Relaxed structures from a DFT study of an adlayer of CN on Ru(10-15)

They can include metastable forms and reference structures, such as a clean host or a free molecule. Learned potentials proposed many of the starting structures, and made any amorphous part.

A slab (C10N10Ru80), relaxed in rev-vdW-DF2 with the first 40 atoms held:
100
Lattice="12.5651 0 0 -1.1695 10.7792 0 0 0 25" pbc="T T F"
Ru 6.883 0.747 6
Ru 6.591 3.442 6
Ru 6.299 6.136 6
Ru 6.006 8.831 6
Ru 0.308 0.034 6.134
Ru 0.016 2.728 6.134
Ru -0.276 5.423 6.134
Ru -0.569 8.118 6.134
Ru 4.544 1.856 6.803
Ru 4.252 4.551 6.803
Ru 3.96 7.246 6.803
Ru 3.667 9.941 6.803
Ru 10.535 1.143 6.937
Ru 10.242 3.838 6.937
Ru 9.95 6.533 6.937
Ru 9.657 9.227 6.937
Ru 2.498 0.271 7.607
Ru 2.205 2.966 7.607
Ru 1.913 5.661 7.607
Ru 1.621 8.355 7.607
Ru 8.196 2.252 7.741
Ru 7.903 4.947 7.741
Ru 7.611 7.642 7.741
Ru 7.318 10.337 7.741
Ru 0.159 1.381 8.411
Ru -0.134 4.075 8.411
Ru -0.426 6.77 8.411
Ru -0.718 9.465 8.411
Ru 6.149 0.667 8.544
Ru 5.857 3.362 8.544
Ru 5.564 6.057 8.544
Ru 5.272 8.752 8.544
Ru 10.385 2.49 9.214
Ru 10.092 5.185 9.214
Ru 9.8 7.88 9.214
Ru 9.508 10.574 9.214
Ru 3.81 1.777 9.348
Ru 3.518 4.471 9.348
Ru 3.225 7.166 9.348
Ru 2.933 9.861 9.348
Ru 8.293 0.905 9.991
Ru 8.002 3.59 9.992
Ru 7.708 6.293 10
Ru 7.415 8.979 9.999
Ru 1.738 0.183 10.14
Ru 1.447 2.889 10.139
Ru 1.156 5.577 10.143
Ru 0.864 8.277 10.143
Ru 5.692 4.704 10.844
Ru 5.106 10.099 10.844
Ru 5.998 2.014 10.86
Ru 5.409 7.403 10.897
Ru 11.967 1.294 10.959
Ru 11.681 4 10.96
Ru 11.385 6.689 10.963
Ru 11.09 9.383 10.96
Ru 3.378 5.843 11.545
Ru 3.09 8.492 11.546
Ru 3.956 0.434 11.574
Ru 3.665 3.118 11.577
Ru 9.623 2.408 11.693
Ru 9.329 5.102 11.685
Ru 9.014 7.794 11.692
Ru 8.74 10.49 11.683
Ru 1.538 1.532 12.477
Ru 1.273 4.253 12.484
Ru 1.002 6.925 12.49
Ru 0.687 9.59 12.487
Ru 7.662 0.871 12.719
Ru 7.38 3.488 12.72
Ru 7.029 6.229 12.718
Ru 6.735 8.895 12.718
C 9.603 1.059 13.231
C 9.317 3.723 13.233
Ru 11.458 5.334 13.246
C 8.992 6.445 13.227
Ru 11.157 8.034 13.247
C 8.694 9.103 13.224
Ru 10.86 10.713 13.248
Ru 11.752 2.638 13.252
C 2.772 0.3 13.423
Ru 5.252 1.931 13.368
C 2.483 2.996 13.427
Ru 4.584 7.313 13.388
Ru 4.937 4.665 13.486
C 2.276 5.706 13.459
C 1.981 8.39 13.461
Ru 4.359 9.979 13.488
N 4.015 0.424 13.835
N 3.724 3.142 13.836
N 10.639 1.156 14.04
N 10.349 3.852 14.042
N 10.036 6.543 14.024
N 9.731 9.23 14.027
N 3.374 5.834 14.143
N 3.085 8.499 14.138
C 6.878 4.615 14.224
C 6.245 10.442 14.224
N 6.449 5.618 14.843
N 6.042 9.37 14.842

A slab (C10N10Ru80), relaxed in rev-vdW-DF2 with the first 40 atoms held:
100
Lattice="12.5651 0 0 -1.1695 10.7792 0 0 0 25" pbc="T T F"
Ru 6.883 0.747 6
Ru 6.591 3.442 6
Ru 6.299 6.136 6
Ru 6.006 8.831 6
Ru 0.308 0.034 6.134
Ru 0.016 2.728 6.134
Ru -0.276 5.423 6.134
Ru -0.569 8.118 6.134
Ru 4.544 1.856 6.803
Ru 4.252 4.551 6.803
Ru 3.96 7.246 6.803
Ru 3.667 9.941 6.803
Ru 10.535 1.143 6.937
Ru 10.242 3.838 6.937
Ru 9.95 6.533 6.937
Ru 9.657 9.227 6.937
Ru 2.498 0.271 7.607
Ru 2.205 2.966 7.607
Ru 1.913 5.661 7.607
Ru 1.621 8.355 7.607
Ru 8.196 2.252 7.741
Ru 7.903 4.947 7.741
Ru 7.611 7.642 7.741
Ru 7.318 10.337 7.741
Ru 0.159 1.381 8.411
Ru -0.134 4.075 8.411
Ru -0.426 6.77 8.411
Ru -0.718 9.465 8.411
Ru 6.149 0.667 8.544
Ru 5.857 3.362 8.544
Ru 5.564 6.057 8.544
Ru 5.272 8.752 8.544
Ru 10.385 2.49 9.214
Ru 10.092 5.185 9.214
Ru 9.8 7.88 9.214
Ru 9.508 10.574 9.214
Ru 3.81 1.777 9.348
Ru 3.518 4.471 9.348
Ru 3.225 7.166 9.348
Ru 2.933 9.861 9.348
Ru 8.303 0.898 9.965
Ru 7.992 3.593 10.005
Ru 7.719 6.294 9.966
Ru 7.409 8.982 10
Ru 1.742 0.189 10.15
Ru 1.441 2.884 10.147
Ru 1.156 5.58 10.149
Ru 0.861 8.274 10.152
Ru 5.991 2.006 10.856
Ru 5.698 4.716 10.856
Ru 5.4 7.392 10.867
Ru 5.105 10.106 10.867
Ru 11.966 1.297 10.96
Ru 11.668 3.994 10.963
Ru 11.387 6.691 10.964
Ru 11.091 9.384 10.965
Ru 3.961 0.427 11.56
Ru 3.659 3.123 11.611
Ru 3.375 5.822 11.561
Ru 3.09 8.514 11.551
Ru 9.61 2.409 11.685
Ru 9.319 5.098 11.686
Ru 9.028 7.801 11.686
Ru 8.733 10.484 11.684
Ru 1.537 1.512 12.495
Ru 1.242 4.243 12.492
Ru 0.985 6.939 12.499
Ru 0.698 9.603 12.498
Ru 7.331 3.522 12.579
Ru 6.717 8.907 12.601
Ru 7.637 0.816 12.7
Ru 7.054 6.231 12.703
C 9.556 1.025 13.241
C 9.232 3.73 13.246
C 8.976 6.438 13.246
Ru 11.717 2.633 13.253
Ru 11.432 5.329 13.252
Ru 11.15 8.03 13.252
C 8.634 9.114 13.251
Ru 10.845 10.721 13.252
Ru 5.265 1.944 13.413
C 2.452 2.994 13.445
Ru 4.974 4.622 13.413
Ru 4.644 7.381 13.379
C 2.014 8.399 13.445
Ru 4.364 9.957 13.379
C 2.819 0.299 13.456
C 2.231 5.703 13.456
N 3.711 3.13 13.798
N 4.008 0.415 13.955
N 10.603 1.146 14.031
N 10.297 3.847 14.013
N 3.419 5.845 13.952
N 10.027 6.547 14.03
N 9.71 9.23 14.003
N 3.131 8.52 14.122
C 6.962 1.082 14.533
C 6.447 5.828 14.534
N 6.388 1.452 15.517
N 5.962 5.342 15.515

A slab (C10N10Ru80), relaxed in rev-vdW-DF2 with the first 40 atoms held:
100
Lattice="12.5651 0 0 -1.1695 10.7792 0 0 0 25" pbc="T T F"
Ru 6.883 0.747 6
Ru 6.591 3.442 6
Ru 6.299 6.136 6
Ru 6.006 8.831 6
Ru 0.308 0.034 6.134
Ru 0.016 2.728 6.134
Ru -0.276 5.423 6.134
Ru -0.569 8.118 6.134
Ru 4.544 1.856 6.803
Ru 4.252 4.551 6.803
Ru 3.96 7.246 6.803
Ru 3.667 9.941 6.803
Ru 10.535 1.143 6.937
Ru 10.242 3.838 6.937
Ru 9.95 6.533 6.937
Ru 9.657 9.227 6.937
Ru 2.498 0.271 7.607
Ru 2.205 2.966 7.607
Ru 1.913 5.661 7.607
Ru 1.621 8.355 7.607
Ru 8.196 2.252 7.741
Ru 7.903 4.947 7.741
Ru 7.611 7.642 7.741
Ru 7.318 10.337 7.741
Ru 0.159 1.381 8.411
Ru -0.134 4.075 8.411
Ru -0.426 6.77 8.411
Ru -0.718 9.465 8.411
Ru 6.149 0.667 8.544
Ru 5.857 3.362 8.544
Ru 5.564 6.057 8.544
Ru 5.272 8.752 8.544
Ru 10.385 2.49 9.214
Ru 10.092 5.185 9.214
Ru 9.8 7.88 9.214
Ru 9.508 10.574 9.214
Ru 3.81 1.777 9.348
Ru 3.518 4.471 9.348
Ru 3.225 7.166 9.348
Ru 2.933 9.861 9.348
Ru 8.292 0.892 9.991
Ru 7.995 3.596 10.002
Ru 7.703 6.285 10.001
Ru 7.414 8.991 9.989
Ru 1.744 0.189 10.145
Ru 1.448 2.882 10.149
Ru 1.154 5.582 10.15
Ru 0.865 8.274 10.146
Ru 5.98 2.005 10.843
Ru 5.392 7.407 10.842
Ru 5.7 4.708 10.9
Ru 5.112 10.098 10.852
Ru 11.979 1.315 10.967
Ru 11.673 3.993 10.961
Ru 11.391 6.683 10.967
Ru 11.109 9.379 10.97
Ru 3.673 3.143 11.547
Ru 3.383 5.803 11.548
Ru 3.937 0.425 11.58
Ru 3.06 8.511 11.577
Ru 9.623 2.405 11.684
Ru 9.306 5.101 11.692
Ru 9.033 7.797 11.681
Ru 8.743 10.49 11.691
Ru 1.555 1.548 12.498
Ru 1.286 4.23 12.484
Ru 0.969 6.904 12.501
Ru 0.649 9.614 12.507
Ru 7.669 0.801 12.714
Ru 7.331 3.546 12.715
Ru 7.039 6.192 12.714
Ru 6.783 8.946 12.71
C 9.604 1.026 13.234
Ru 11.748 2.639 13.244
C 9.286 3.748 13.23
Ru 11.449 5.337 13.245
C 8.988 6.411 13.229
Ru 11.143 8.018 13.246
C 8.719 9.143 13.231
Ru 10.865 10.723 13.25
C 2.562 3.03 13.447
Ru 4.885 4.619 13.387
C 2.274 5.675 13.449
Ru 4.361 10.014 13.371
Ru 5.208 1.95 13.469
Ru 4.626 7.298 13.469
N 2.693 0.31 13.559
N 1.815 8.36 13.562
C 3.103 8.526 13.747
C 3.986 0.424 13.751
N 10.634 1.158 14.044
N 10.332 3.848 14.024
N 10.024 6.534 14.032
N 9.75 9.239 14.045
N 3.658 3.124 14.138
N 3.365 5.818 14.138
C 7.158 1.907 14.231
C 6.521 7.758 14.229
N 6.748 2.905 14.856
N 6.338 6.695 14.854

A slab (C10N10Ru80), relaxed in rev-vdW-DF2 with the first 40 atoms held:
100
Lattice="12.5651 0 0 -1.1695 10.7792 0 0 0 25" pbc="T T F"
Ru 6.883 0.747 6
Ru 6.591 3.442 6
Ru 6.299 6.136 6
Ru 6.006 8.831 6
Ru 0.308 0.034 6.134
Ru 0.016 2.728 6.134
Ru -0.276 5.423 6.134
Ru -0.569 8.118 6.134
Ru 4.544 1.856 6.803
Ru 4.252 4.551 6.803
Ru 3.96 7.246 6.803
Ru 3.667 9.941 6.803
Ru 10.535 1.143 6.937
Ru 10.242 3.838 6.937
Ru 9.95 6.533 6.937
Ru 9.657 9.227 6.937
Ru 2.498 0.271 7.607
Ru 2.205 2.966 7.607
Ru 1.913 5.661 7.607
Ru 1.621 8.355 7.607
Ru 8.196 2.252 7.741
Ru 7.903 4.947 7.741
Ru 7.611 7.642 7.741
Ru 7.318 10.337 7.741
Ru 0.159 1.381 8.411
Ru -0.134 4.075 8.411
Ru -0.426 6.77 8.411
Ru -0.718 9.465 8.411
Ru 6.149 0.667 8.544
Ru 5.857 3.362 8.544
Ru 5.564 6.057 8.544
Ru 5.272 8.752 8.544
Ru 10.385 2.49 9.214
Ru 10.092 5.185 9.214
Ru 9.8 7.88 9.214
Ru 9.508 10.574 9.214
Ru 3.81 1.777 9.348
Ru 3.518 4.471 9.348
Ru 3.225 7.166 9.348
Ru 2.933 9.861 9.348
Ru 8.301 0.901 9.963
Ru 8.004 3.583 9.996
Ru 7.706 6.29 10.002
Ru 7.407 8.983 9.998
Ru 1.448 2.887 10.143
Ru 0.86 8.276 10.147
Ru 1.743 0.19 10.154
Ru 1.156 5.582 10.15
Ru 5.7 4.704 10.849
Ru 6.002 2.012 10.873
Ru 5.395 7.387 10.87
Ru 5.099 10.103 10.869
Ru 11.969 1.296 10.96
Ru 11.676 3.996 10.965
Ru 11.388 6.687 10.965
Ru 11.092 9.384 10.963
Ru 3.959 0.427 11.546
Ru 3.371 5.829 11.541
Ru 3.663 3.126 11.608
Ru 3.089 8.519 11.552
Ru 9.612 2.396 11.69
Ru 9.328 5.1 11.683
Ru 9.021 7.805 11.69
Ru 8.73 10.482 11.688
Ru 1.551 1.518 12.494
Ru 1.261 4.257 12.493
Ru 0.999 6.938 12.498
Ru 0.702 9.612 12.497
Ru 6.719 8.902 12.588
Ru 7.631 0.802 12.692
Ru 7.366 3.501 12.71
Ru 7.038 6.254 12.714
C 9.554 1.026 13.247
C 9.308 3.717 13.222
C 8.996 6.452 13.226
Ru 11.153 8.037 13.249
Ru 11.738 2.626 13.252
Ru 11.45 5.334 13.25
C 8.624 9.112 13.263
Ru 10.851 10.718 13.251
Ru 5.232 1.899 13.421
C 2.466 3.005 13.438
Ru 4.615 7.362 13.366
Ru 4.335 9.989 13.385
C 2.835 0.306 13.457
Ru 4.943 4.684 13.465
C 2.266 5.719 13.46
C 2.002 8.404 13.452
N 3.727 3.152 13.803
N 10.609 1.147 14.026
N 10.339 3.848 14.033
N 10.036 6.548 14.027
N 9.71 9.231 14.001
N 3.969 0.414 14.071
N 3.392 5.861 14.089
N 3.13 8.528 14.111
C 6.883 4.638 14.217
C 6.921 0.964 14.531
N 6.441 5.623 14.848
N 6.394 1.289 15.556

A slab (C12N12Ru80), relaxed in rev-vdW-DF2 with the first 40 atoms held:
104
Lattice="12.5651 0 0 -1.1695 10.7792 0 0 0 25" pbc="T T F"
Ru 6.883 0.747 6
Ru 6.591 3.442 6
Ru 6.299 6.136 6
Ru 6.006 8.831 6
Ru 0.308 0.034 6.134
Ru 0.016 2.728 6.134
Ru -0.276 5.423 6.134
Ru -0.569 8.118 6.134
Ru 4.544 1.856 6.803
Ru 4.252 4.551 6.803
Ru 3.96 7.246 6.803
Ru 3.667 9.941 6.803
Ru 10.535 1.143 6.937
Ru 10.242 3.838 6.937
Ru 9.95 6.533 6.937
Ru 9.657 9.227 6.937
Ru 2.498 0.271 7.607
Ru 2.205 2.966 7.607
Ru 1.913 5.661 7.607
Ru 1.621 8.355 7.607
Ru 8.196 2.252 7.741
Ru 7.903 4.947 7.741
Ru 7.611 7.642 7.741
Ru 7.318 10.337 7.741
Ru 0.159 1.381 8.411
Ru -0.134 4.075 8.411
Ru -0.426 6.77 8.411
Ru -0.718 9.465 8.411
Ru 6.149 0.667 8.544
Ru 5.857 3.362 8.544
Ru 5.564 6.057 8.544
Ru 5.272 8.752 8.544
Ru 10.385 2.49 9.214
Ru 10.092 5.185 9.214
Ru 9.8 7.88 9.214
Ru 9.508 10.574 9.214
Ru 3.81 1.777 9.348
Ru 3.518 4.471 9.348
Ru 3.225 7.166 9.348
Ru 2.933 9.861 9.348
Ru 8.292 0.899 9.979
Ru 7.999 3.594 9.979
Ru 7.707 6.288 9.979
Ru 7.415 8.983 9.979
Ru 1.745 0.189 10.153
Ru 1.453 2.885 10.152
Ru 1.16 5.579 10.153
Ru 0.868 8.274 10.152
Ru 5.979 2.012 10.834
Ru 5.686 4.707 10.835
Ru 5.394 7.402 10.835
Ru 5.101 10.097 10.835
Ru 11.987 1.301 10.963
Ru 11.695 3.996 10.963
Ru 11.403 6.691 10.963
Ru 11.11 9.385 10.963
Ru 3.94 0.427 11.59
Ru 3.647 3.122 11.591
Ru 3.356 5.817 11.59
Ru 3.063 8.511 11.591
Ru 9.621 2.406 11.696
Ru 9.329 5.101 11.696
Ru 9.036 7.795 11.696
Ru 8.744 10.49 11.696
Ru 1.514 1.527 12.508
Ru 1.221 4.224 12.508
Ru 0.929 6.916 12.508
Ru 0.636 9.614 12.508
Ru 7.681 0.833 12.723
Ru 7.389 3.527 12.723
Ru 7.096 6.222 12.723
Ru 6.804 8.917 12.723
C 9.622 1.043 13.248
Ru 11.741 2.636 13.237
C 9.33 3.738 13.249
Ru 11.448 5.331 13.238
C 9.038 6.432 13.249
Ru 11.155 8.026 13.238
C 8.744 9.127 13.248
Ru 10.863 10.72 13.238
Ru 5.159 1.923 13.429
Ru 4.866 4.618 13.429
Ru 4.573 7.312 13.43
Ru 4.281 10.008 13.429
N 2.605 0.284 13.642
N 2.315 2.979 13.635
N 2.019 5.673 13.645
N 1.73 8.368 13.635
C 3.895 0.423 13.774
C 3.604 3.118 13.774
C 3.309 5.812 13.774
C 3.019 8.507 13.774
N 10.642 1.154 14.068
N 10.349 3.848 14.07
N 10.056 6.543 14.069
N 9.763 9.238 14.068
C 7.106 2.133 14.253
C 6.813 4.828 14.253
C 6.521 7.523 14.252
C 6.228 10.218 14.253
N 6.468 2.064 15.297
N 6.176 4.759 15.297
N 5.883 7.453 15.297
N 5.59 10.148 15.296

A slab (C12N12Ru80), relaxed in rev-vdW-DF2 with the first 40 atoms held:
104
Lattice="12.5651 0 0 -1.1695 10.7792 0 0 0 25" pbc="T T F"
Ru 6.883 0.747 6
Ru 6.591 3.442 6
Ru 6.299 6.136 6
Ru 6.006 8.831 6
Ru 0.308 0.034 6.134
Ru 0.016 2.728 6.134
Ru -0.276 5.423 6.134
Ru -0.569 8.118 6.134
Ru 4.544 1.856 6.803
Ru 4.252 4.551 6.803
Ru 3.96 7.246 6.803
Ru 3.667 9.941 6.803
Ru 10.535 1.143 6.937
Ru 10.242 3.838 6.937
Ru 9.95 6.533 6.937
Ru 9.657 9.227 6.937
Ru 2.498 0.271 7.607
Ru 2.205 2.966 7.607
Ru 1.913 5.661 7.607
Ru 1.621 8.355 7.607
Ru 8.196 2.252 7.741
Ru 7.903 4.947 7.741
Ru 7.611 7.642 7.741
Ru 7.318 10.337 7.741
Ru 0.159 1.381 8.411
Ru -0.134 4.075 8.411
Ru -0.426 6.77 8.411
Ru -0.718 9.465 8.411
Ru 6.149 0.667 8.544
Ru 5.857 3.362 8.544
Ru 5.564 6.057 8.544
Ru 5.272 8.752 8.544
Ru 10.385 2.49 9.214
Ru 10.092 5.185 9.214
Ru 9.8 7.88 9.214
Ru 9.508 10.574 9.214
Ru 3.81 1.777 9.348
Ru 3.518 4.471 9.348
Ru 3.225 7.166 9.348
Ru 2.933 9.861 9.348
Ru 8.28 0.898 10
Ru 8.009 3.608 9.968
Ru 7.715 6.291 9.964
Ru 7.426 8.975 9.964
Ru 1.742 0.189 10.15
Ru 1.453 2.886 10.149
Ru 1.161 5.581 10.144
Ru 0.871 8.273 10.14
Ru 5.988 2.025 10.848
Ru 5.708 4.699 10.879
Ru 5.405 7.41 10.889
Ru 5.106 10.089 10.857
Ru 11.959 1.297 10.96
Ru 11.672 4.002 10.97
Ru 11.379 6.689 10.959
Ru 11.088 9.375 10.97
Ru 3.949 0.42 11.613
Ru 3.67 3.127 11.609
Ru 3.385 5.835 11.554
Ru 3.096 8.495 11.554
Ru 9.611 2.401 11.68
Ru 9.318 5.105 11.686
Ru 9.027 7.794 11.681
Ru 8.732 10.491 11.679
Ru 1.52 1.532 12.486
Ru 1.262 4.241 12.484
Ru 0.681 9.598 12.488
Ru 7.632 0.827 12.552
Ru 1.015 6.929 12.581
Ru 7.357 3.502 12.721
Ru 7.019 6.22 12.667
Ru 6.744 8.925 12.702
C 9.528 1.028 13.239
C 9.274 3.75 13.235
C 8.944 6.428 13.233
C 8.672 9.109 13.23
Ru 11.716 2.629 13.253
Ru 11.432 5.314 13.312
Ru 11.131 8.04 13.311
Ru 10.836 10.721 13.254
Ru 5.271 1.918 13.419
Ru 4.926 4.671 13.434
C 2.356 5.669 13.412
Ru 4.593 7.315 13.415
C 2.063 8.448 13.423
Ru 4.359 9.996 13.417
C 2.738 0.299 13.452
C 2.464 2.992 13.452
N 3.997 0.434 13.8
N 3.712 3.135 13.825
N 10.585 1.147 14.015
N 10.305 3.835 14.047
N 9.705 9.242 14.035
N 9.943 6.532 14.058
N 3.387 5.815 14.186
N 3.115 8.525 14.181
C 0.161 6.833 14.428
C 6.943 2.784 14.508
C 6.379 5.981 14.525
C 6.137 9.324 14.535
N 6.434 2.217 15.435
N 5.557 9.694 15.513
N 5.938 5.655 15.586
N 0 6.797 15.606

A slab (C12N12Ru80), relaxed in rev-vdW-DF2 with the first 40 atoms held:
104
Lattice="12.5651 0 0 -1.1695 10.7792 0 0 0 25" pbc="T T F"
Ru 6.883 0.747 6
Ru 6.591 3.442 6
Ru 6.299 6.136 6
Ru 6.006 8.831 6
Ru 0.308 0.034 6.134
Ru 0.016 2.728 6.134
Ru -0.276 5.423 6.134
Ru -0.569 8.118 6.134
Ru 4.544 1.856 6.803
Ru 4.252 4.551 6.803
Ru 3.96 7.246 6.803
Ru 3.667 9.941 6.803
Ru 10.535 1.143 6.937
Ru 10.242 3.838 6.937
Ru 9.95 6.533 6.937
Ru 9.657 9.227 6.937
Ru 2.498 0.271 7.607
Ru 2.205 2.966 7.607
Ru 1.913 5.661 7.607
Ru 1.621 8.355 7.607
Ru 8.196 2.252 7.741
Ru 7.903 4.947 7.741
Ru 7.611 7.642 7.741
Ru 7.318 10.337 7.741
Ru 0.159 1.381 8.411
Ru -0.134 4.075 8.411
Ru -0.426 6.77 8.411
Ru -0.718 9.465 8.411
Ru 6.149 0.667 8.544
Ru 5.857 3.362 8.544
Ru 5.564 6.057 8.544
Ru 5.272 8.752 8.544
Ru 10.385 2.49 9.214
Ru 10.092 5.185 9.214
Ru 9.8 7.88 9.214
Ru 9.508 10.574 9.214
Ru 3.81 1.777 9.348
Ru 3.518 4.471 9.348
Ru 3.225 7.166 9.348
Ru 2.933 9.861 9.348
Ru 8.293 0.897 9.976
Ru 7.998 3.592 9.979
Ru 7.707 6.291 9.979
Ru 7.418 8.985 9.978
Ru 1.748 0.184 10.146
Ru 1.453 2.876 10.14
Ru 1.158 5.587 10.139
Ru 0.868 8.28 10.146
Ru 5.987 2.01 10.839
Ru 5.697 4.708 10.847
Ru 5.401 7.406 10.838
Ru 5.108 10.097 10.829
Ru 11.666 3.993 10.945
Ru 11.984 1.305 10.96
Ru 11.401 6.685 10.96
Ru 11.127 9.387 10.967
Ru 3.937 0.417 11.575
Ru 3.662 3.117 11.6
Ru 3.368 5.826 11.599
Ru 3.058 8.521 11.575
Ru 9.616 2.401 11.699
Ru 9.325 5.103 11.699
Ru 9.036 7.8 11.698
Ru 8.743 10.489 11.697
Ru 1.214 4.222 12.446
Ru 1.531 1.484 12.502
Ru 0.938 6.966 12.503
Ru 0.678 9.616 12.572
Ru 7.671 0.834 12.73
Ru 7.389 3.532 12.724
Ru 7.102 6.22 12.727
Ru 6.799 8.913 12.732
C 9.622 1.037 13.247
Ru 11.744 2.643 13.24
C 9.33 3.735 13.243
Ru 11.456 5.322 13.239
C 9.044 6.44 13.25
Ru 11.17 8.019 13.234
Ru 10.874 10.733 13.234
C 8.752 9.131 13.255
Ru 5.17 1.9 13.429
C 2.411 3.011 13.425
C 2.123 5.663 13.424
Ru 4.58 7.338 13.429
Ru 4.256 10.004 13.411
Ru 4.912 4.623 13.454
N 2.565 0.307 13.799
C 3.862 0.404 13.754
N 3.646 3.11 13.833
N 3.352 5.83 13.834
N 1.692 8.335 13.807
C 2.979 8.517 13.754
N 10.646 1.152 14.062
N 10.356 3.849 14.059
N 10.068 6.547 14.064
N 9.774 9.24 14.067
C 7.106 2.105 14.256
C 6.84 4.833 14.252
C 6.516 7.549 14.258
C 6.2 10.213 14.259
N 6.451 2.058 15.293
N 6.178 4.76 15.288
N 5.862 7.457 15.293
N 5.564 10.145 15.303

A slab (C12N12Ru80), relaxed in rev-vdW-DF2 with the first 40 atoms held:
104
Lattice="12.5651 0 0 -1.1695 10.7792 0 0 0 25" pbc="T T F"
Ru 6.883 0.747 6
Ru 6.591 3.442 6
Ru 6.299 6.136 6
Ru 6.006 8.831 6
Ru 0.308 0.034 6.134
Ru 0.016 2.728 6.134
Ru -0.276 5.423 6.134
Ru -0.569 8.118 6.134
Ru 4.544 1.856 6.803
Ru 4.252 4.551 6.803
Ru 3.96 7.246 6.803
Ru 3.667 9.941 6.803
Ru 10.535 1.143 6.937
Ru 10.242 3.838 6.937
Ru 9.95 6.533 6.937
Ru 9.657 9.227 6.937
Ru 2.498 0.271 7.607
Ru 2.205 2.966 7.607
Ru 1.913 5.661 7.607
Ru 1.621 8.355 7.607
Ru 8.196 2.252 7.741
Ru 7.903 4.947 7.741
Ru 7.611 7.642 7.741
Ru 7.318 10.337 7.741
Ru 0.159 1.381 8.411
Ru -0.134 4.075 8.411
Ru -0.426 6.77 8.411
Ru -0.718 9.465 8.411
Ru 6.149 0.667 8.544
Ru 5.857 3.362 8.544
Ru 5.564 6.057 8.544
Ru 5.272 8.752 8.544
Ru 10.385 2.49 9.214
Ru 10.092 5.185 9.214
Ru 9.8 7.88 9.214
Ru 9.508 10.574 9.214
Ru 3.81 1.777 9.348
Ru 3.518 4.471 9.348
Ru 3.225 7.166 9.348
Ru 2.933 9.861 9.348
Ru 8.294 0.912 9.985
Ru 8.008 3.603 9.966
Ru 7.714 6.289 9.958
Ru 7.413 8.976 10
Ru 1.742 0.185 10.146
Ru 1.452 2.885 10.149
Ru 1.162 5.582 10.142
Ru 0.871 8.271 10.14
Ru 5.106 10.098 10.846
Ru 6.003 2.024 10.862
Ru 5.701 4.695 10.879
Ru 5.398 7.419 10.887
Ru 11.961 1.299 10.959
Ru 11.671 4.002 10.968
Ru 11.377 6.689 10.958
Ru 11.086 9.378 10.971
Ru 3.953 0.415 11.606
Ru 3.671 3.129 11.601
Ru 3.388 5.828 11.553
Ru 3.094 8.496 11.557
Ru 9.61 2.418 11.684
Ru 9.312 5.105 11.686
Ru 9.022 7.79 11.683
Ru 8.74 10.489 11.674
Ru 1.527 1.527 12.48
Ru 1.261 4.236 12.477
Ru 0.684 9.595 12.483
Ru 1.014 6.926 12.581
Ru 7.657 0.855 12.674
Ru 7.347 3.518 12.724
Ru 7.012 6.219 12.654
Ru 6.739 8.899 12.705
C 9.59 1.06 13.211
C 9.268 3.747 13.243
C 8.935 6.425 13.239
C 8.692 9.101 13.212
Ru 11.729 2.639 13.254
Ru 11.429 5.318 13.309
Ru 11.131 8.037 13.31
Ru 10.845 10.72 13.252
C 2.748 0.292 13.44
Ru 5.256 1.927 13.433
C 2.46 2.989 13.449
Ru 4.923 4.67 13.429
C 2.354 5.663 13.406
Ru 4.594 7.302 13.423
C 2.061 8.439 13.422
Ru 4.362 9.967 13.478
N 4.008 0.418 13.802
N 3.7 3.137 13.835
N 10.615 1.155 14.033
N 10.307 3.835 14.045
N 9.706 9.243 14.039
N 9.937 6.53 14.06
N 3.382 5.793 14.189
N 3.107 8.515 14.193
C 6.26 10.449 14.199
C 0.162 6.836 14.428
C 6.322 6.159 14.517
C 6.805 3.012 14.554
N 6.072 9.412 14.862
N 6.281 2.497 15.502
N 5.934 6.089 15.642
N -0.004 6.817 15.607
